Relaxed structures: In0.625Al0.375P/In0.875Al0.125As on InP(001)

Each layer is strained to the substrate's lattice, and an alloy is one quasirandom cell.

A superlattice of the two layers (Al10As24In38P24), relaxed in r2SCAN:
96
Lattice="8.3226 0 0 0 8.3226 0 0 0 35.1908" pbc="T T T"
In 0.015 0.006 0.642
In 4.146 0.007 0.673
In 0.015 4.155 0.672
Al 4.148 4.157 0.67
P 2.196 4.159 2.037
P 6.129 4.156 1.988
P 2.073 0.003 2.145
P 6.25 0.004 2.097
In 6.207 2.115 3.51
In 6.206 6.207 3.501
In 2.12 2.115 3.567
In 2.12 6.208 3.562
P 8.298 6.129 4.945
P 8.299 2.194 4.95
P 4.191 2.08 5.068
P 4.192 6.243 5.064
Al 4.199 4.162 6.285
Al 8.283 4.162 6.272
Al 4.201 8.322 6.295
In 8.272 8.322 6.284
P 2.078 4.162 7.418
P 2.187 -0.001 7.533
P 6.242 4.162 7.604
P 6.123 0 7.718
In 2.117 2.117 8.923
Al 6.211 2.113 8.926
In 2.117 6.206 8.924
Al 6.211 6.21 8.926
P 8.219 2.069 10.208
P 8.219 6.253 10.208
P 4.272 2.196 10.318
P 4.272 6.126 10.318
In 4.204 -0.001 11.658
In 8.277 -0.001 11.698
Al 4.205 4.162 11.674
In 8.279 4.162 11.652
P 2.182 4.162 12.953
P 6.139 4.163 13.056
P 2.1 8.321 13.085
P 6.218 8.321 13.19
In 2.124 2.125 14.496
In 2.124 6.197 14.5
In 6.2 2.125 14.573
In 6.2 6.198 14.58
P 0.022 2.106 15.929
P 0.023 6.215 15.938
P 4.138 2.188 16.069
P 4.136 6.134 16.078
In 0.018 0.003 17.36
In 4.142 0.004 17.423
In 0.019 4.156 17.424
Al 4.145 4.157 17.418
As 6.142 4.156 18.848
As 6.26 0.004 18.923
As 2.183 4.147 18.896
As 2.06 0.015 18.973
In 6.231 6.221 20.446
In 2.092 2.102 20.53
In 6.232 2.1 20.462
In 2.091 6.222 20.477
As 4.172 6.243 22.032
As 8.311 6.232 22.015
As 4.192 2.079 22.079
As 8.293 2.088 22.061
In 4.192 4.182 23.613
In 8.292 4.181 23.612
In 4.19 8.301 23.617
In 8.292 8.301 23.615
As 2.088 0 25.143
As 2.08 4.162 25.123
As 6.243 4.265 25.228
As 6.23 8.219 25.246
In 2.102 2.093 26.691
In 6.227 2.091 26.687
In 2.099 6.231 26.694
Al 6.228 6.23 26.693
As 8.222 6.253 28.116
As 0.002 2.066 28.215
As 4.266 6.145 28.187
As 4.166 2.177 28.285
Al 4.184 4.185 29.687
In 8.303 4.187 29.708
In 4.183 8.297 29.698
In 8.299 8.294 29.75
As 2.19 4.191 31.119
As 6.133 4.168 31.171
As 2.103 8.302 31.258
As 6.217 8.319 31.312
In 2.127 2.128 32.737
In 6.195 2.127 32.802
In 2.128 6.201 32.788
In 6.195 6.199 32.813
As 0.019 2.099 34.273
As 0.009 6.224 34.295
As 4.139 2.186 34.407
As 4.15 6.139 34.431
